Relaxed structures: P63/mmc YCuO2(11-20) on P63mc GaN(0001)A

1 cell of YCuO2(11-20) on 8 of GaN(0001)A, with [1-100] along [11-20]; the film is strained by +4.4% and −2.9% in the plane and −0.1% along its normal. The learned potential PET-MAD placed the film on the substrate, for up to three pairs of terminations. DFT then relaxed up to 6 Å on each side of the interface, with the rest of the substrate held and the rest of the film rigid, and the same atoms of each slab alone.

The strained slab of P63/mmc YCuO2(11-20) alone (22 Cu, 44 O and 22 Y atoms), relaxed in r2SCAN+rVV10:
88
Lattice="6.3647 0 0 0 11.0241 0 0 0 30.72" pbc="T T F"
Cu 2.213 1.099 6.702
O 2.245 2.88 6.658
O 4.753 4.831 6.651
Cu 4.793 6.611 6.699
O 4.76 8.392 6.656
O 2.251 10.343 6.652
Y 0.32 3.862 6.774
Y 0.319 9.375 6.774
Y 3.502 3.857 8.211
Y 3.502 9.367 8.211
Cu 5.69 1.103 8.398
O 5.628 2.878 8.36
O 1.379 4.84 8.362
Cu 1.312 6.615 8.398
O 1.375 8.39 8.36
O 5.625 10.352 8.362
Cu 2.427 1.101 10.064
O 2.43 2.896 10.076
Y 0.321 3.857 10.141
O 4.576 4.818 10.076
Cu 4.579 6.613 10.065
O 4.575 8.407 10.076
Y 0.319 9.37 10.141
O 2.429 10.33 10.076
Cu 5.615 1.101 11.846
O 5.611 2.888 11.846
Y 3.502 3.858 11.846
O 1.397 4.826 11.846
Cu 1.39 6.613 11.847
O 1.394 8.4 11.846
Y 3.502 9.369 11.846
O 5.608 10.338 11.846
Cu 2.432 1.101 13.604
O 2.429 2.888 13.603
Y 0.32 3.858 13.603
O 4.579 4.826 13.604
Cu 4.572 6.613 13.604
O 4.576 8.4 13.603
Y 0.32 9.369 13.603
O 2.425 10.338 13.604
Cu 5.615 1.101 15.361
O 5.611 2.888 15.36
Y 3.502 3.858 15.36
O 1.397 4.826 15.361
Cu 1.39 6.613 15.361
O 1.394 8.4 15.36
Y 3.502 9.369 15.361
O 5.608 10.338 15.361
Cu 2.432 1.101 17.118
O 2.429 2.888 17.118
Y 0.32 3.858 17.118
O 4.579 4.826 17.118
Cu 4.572 6.613 17.119
O 4.576 8.4 17.118
Y 0.32 9.369 17.118
O 2.425 10.338 17.118
Cu 5.615 1.101 18.876
O 5.611 2.888 18.875
Y 3.502 3.858 18.875
O 1.397 4.826 18.876
Cu 1.39 6.613 18.876
O 1.394 8.4 18.875
Y 3.502 9.369 18.875
O 5.608 10.338 18.875
Cu 2.436 1.101 20.649
O 2.434 2.897 20.644
Y 0.319 3.858 20.578
O 4.574 4.817 20.645
Cu 4.573 6.613 20.648
O 4.571 8.409 20.643
Y 0.32 9.372 20.579
O 2.43 10.328 20.644
Cu 5.67 1.099 22.311
Cu 1.331 6.611 22.312
O 5.627 2.876 22.355
O 1.377 4.834 22.363
O 1.375 8.388 22.358
O 5.626 10.346 22.363
Y 3.501 3.857 22.509
Y 3.5 9.364 22.509
Y 0.317 3.849 23.948
Y 0.317 9.364 23.949
Cu 2.222 1.092 23.998
Cu 4.789 6.604 24.006
O 2.248 2.874 24.067
O 4.753 4.821 24.081
O 4.751 8.386 24.072
O 2.25 10.334 24.077

The interface (22 Cu, 72 Ga, 72 N, 44 O and 22 Y atoms), relaxed in r2SCAN+rVV10:
232
Lattice="6.3647 0 0 0 11.0241 0 0 0 56" pbc="T T F"
N 1.593 0.886 7.568
N 3.21 3.69 7.568
N 6.339 3.689 7.57
N 4.775 6.398 7.568
N 0.028 9.202 7.568
N 3.156 9.201 7.57
Ga 4.775 4.594 8.113
Ga 1.593 10.106 8.113
Ga 0.217 1.96 8.175
Ga 2.969 1.961 8.174
Ga 1.592 4.343 8.175
Ga 3.4 7.472 8.175
Ga 6.151 7.473 8.174
Ga 4.775 9.855 8.175
N 3.195 1.831 10.107
N 6.354 1.831 10.108
N 1.592 4.606 10.107
N 4.775 4.594 10.132
N 0.013 7.343 10.107
N 3.171 7.343 10.108
N 1.593 10.106 10.132
N 4.775 10.118 10.107
Ga 1.593 0.893 10.743
Ga 4.774 0.918 10.741
Ga 3.207 3.688 10.742
Ga 6.343 3.688 10.742
Ga 1.592 6.43 10.741
Ga 4.775 6.405 10.743
Ga 0.024 9.2 10.742
Ga 3.161 9.2 10.742
N 1.591 0.919 12.691
N 4.774 0.919 12.691
N 0 3.675 12.691
N 3.182 3.675 12.691
N 1.591 6.431 12.691
N 4.774 6.431 12.691
N 0 9.187 12.691
N 3.182 9.187 12.691
Ga 0 1.837 13.33
Ga 3.182 1.837 13.33
Ga 1.591 4.593 13.33
Ga 4.774 4.593 13.33
Ga 0 7.349 13.33
Ga 3.182 7.349 13.33
Ga 1.591 10.105 13.33
Ga 4.774 10.105 13.33
N 0 1.837 15.282
N 3.182 1.837 15.282
N 1.591 4.593 15.282
N 4.774 4.593 15.282
N 0 7.349 15.282
N 3.182 7.349 15.282
N 1.591 10.105 15.282
N 4.774 10.105 15.282
Ga 1.591 0.919 15.921
Ga 4.774 0.919 15.921
Ga 0 3.675 15.921
Ga 3.182 3.675 15.921
Ga 1.591 6.431 15.921
Ga 4.774 6.431 15.921
Ga 0 9.187 15.921
Ga 3.182 9.187 15.921
N 1.591 0.919 17.874
N 4.774 0.919 17.874
N 0 3.675 17.874
N 3.182 3.675 17.874
N 1.591 6.431 17.874
N 4.774 6.431 17.874
N 0 9.187 17.874
N 3.182 9.187 17.874
Ga 0 1.837 18.513
Ga 3.182 1.837 18.513
Ga 1.591 4.593 18.513
Ga 4.774 4.593 18.513
Ga 0 7.349 18.513
Ga 3.182 7.349 18.513
Ga 1.591 10.105 18.513
Ga 4.774 10.105 18.513
N 0 1.837 20.465
N 3.182 1.837 20.465
N 1.591 4.593 20.465
N 4.774 4.593 20.465
N 0 7.349 20.465
N 3.182 7.349 20.465
N 1.591 10.105 20.465
N 4.774 10.105 20.465
Ga 1.591 0.919 21.104
Ga 4.774 0.919 21.104
Ga 0 3.675 21.104
Ga 3.182 3.675 21.104
Ga 1.591 6.431 21.104
Ga 4.774 6.431 21.104
Ga 0 9.187 21.104
Ga 3.182 9.187 21.104
N 1.591 0.919 23.056
N 4.774 0.919 23.056
N 0 3.675 23.056
N 3.182 3.675 23.056
N 1.591 6.431 23.056
N 4.774 6.431 23.056
N 0 9.187 23.056
N 3.182 9.187 23.056
Ga 0 1.837 23.695
Ga 3.182 1.837 23.695
Ga 1.591 4.593 23.695
Ga 4.774 4.593 23.695
Ga 0 7.349 23.695
Ga 3.182 7.349 23.695
Ga 1.591 10.105 23.695
Ga 4.774 10.105 23.695
N 1.567 4.586 25.649
N 4.703 4.617 25.611
N 4.843 10.134 25.61
N 0.04 1.841 25.665
N 3.186 1.807 25.674
N 6.358 7.323 25.665
N 3.147 7.355 25.668
N 1.616 10.107 25.654
Ga 6.288 3.708 26.206
Ga 3.258 9.226 26.214
Ga 4.813 0.931 26.286
Ga 3.155 3.653 26.274
Ga 1.57 6.395 26.344
Ga 4.74 6.437 26.289
Ga 0.027 9.169 26.264
Ga 1.607 0.887 26.366
N 6.106 3.79 28.096
N 3.441 9.315 28.103
N 4.891 0.986 28.246
N 3.102 3.606 28.218
N 4.689 6.477 28.246
N 0.072 9.137 28.202
N 1.62 0.817 28.439
N 1.547 6.304 28.375
Ga 0.032 2.046 28.848
Ga 1.414 4.355 28.831
Ga 3.172 7.513 28.815
Ga 3.281 1.791 28.907
Ga 4.55 4.692 28.942
Ga 6.302 7.33 28.904
Ga 1.754 9.822 28.866
Ga 4.999 10.219 28.899
N 2.088 8.35 30.184
N 0.88 3.068 30.381
O 3.872 5.067 30.742
O 5.71 10.71 30.73
O 3.482 1.63 30.795
O 5.945 7.114 30.82
Cu 2.655 3.618 30.996
Y 1.393 0.878 31.163
Y 1.713 6.337 31.177
Cu 5.89 8.932 31.191
Cu 2.51 9.286 31.666
Cu 0.487 3.451 32.414
Y 4.59 0.676 32.618
Y 4.793 6.141 32.642
O 0.517 5.273 32.729
O 0.277 1.625 32.847
O 2.773 7.125 32.806
O 2.53 10.763 32.758
O 3.594 1.62 34.423
Cu 3.647 3.402 34.437
O 5.818 7.139 34.425
Cu 5.748 8.92 34.369
O 5.695 10.701 34.418
Y 1.475 0.628 34.5
O 3.719 5.18 34.452
Y 1.593 6.179 34.475
Y 4.717 0.671 36.217
O 0.458 1.64 36.218
Cu 0.465 3.427 36.218
O 0.462 5.214 36.217
Y 4.718 6.184 36.217
O 2.612 7.152 36.218
Cu 2.605 8.939 36.218
O 2.609 10.726 36.217
Y 1.535 0.671 37.975
O 3.641 1.64 37.975
Cu 3.648 3.427 37.975
O 3.644 5.214 37.974
Y 1.535 6.184 37.975
O 5.794 7.152 37.975
Cu 5.787 8.939 37.975
O 5.791 10.726 37.975
Y 4.717 0.671 39.732
O 0.458 1.64 39.732
Cu 0.465 3.427 39.733
O 0.462 5.214 39.732
Y 4.718 6.184 39.732
O 2.612 7.152 39.732
Cu 2.605 8.939 39.733
O 2.609 10.726 39.732
Y 1.535 0.671 41.489
O 3.641 1.64 41.489
Cu 3.648 3.427 41.49
O 3.644 5.214 41.489
Y 1.535 6.184 41.489
O 5.794 7.152 41.489
Cu 5.787 8.939 41.49
O 5.791 10.726 41.489
Y 4.717 0.671 43.247
O 0.458 1.64 43.247
Cu 0.465 3.427 43.247
O 0.462 5.214 43.246
Y 4.718 6.184 43.247
O 2.612 7.152 43.247
Cu 2.605 8.939 43.247
O 2.609 10.726 43.246
Y 1.535 6.184 44.95
Y 1.535 0.673 44.95
O 3.645 1.629 45.015
Cu 3.651 3.427 45.02
O 3.649 5.223 45.015
O 5.789 7.143 45.016
Cu 5.788 8.939 45.019
O 5.787 10.735 45.014
O 0.476 1.647 46.734
Cu 0.52 3.425 46.682
O 0.478 5.202 46.726
O 2.592 7.16 46.734
Cu 2.547 8.937 46.684
O 2.59 10.714 46.729
Y 4.715 0.666 46.88
Y 4.716 6.182 46.88
Y 1.532 0.666 48.321
Y 1.533 6.175 48.319
O 3.466 1.636 48.449
Cu 3.437 3.418 48.369
O 3.463 5.2 48.438
Cu 6.004 8.93 48.378
O 5.966 10.712 48.443
O 5.968 7.147 48.452
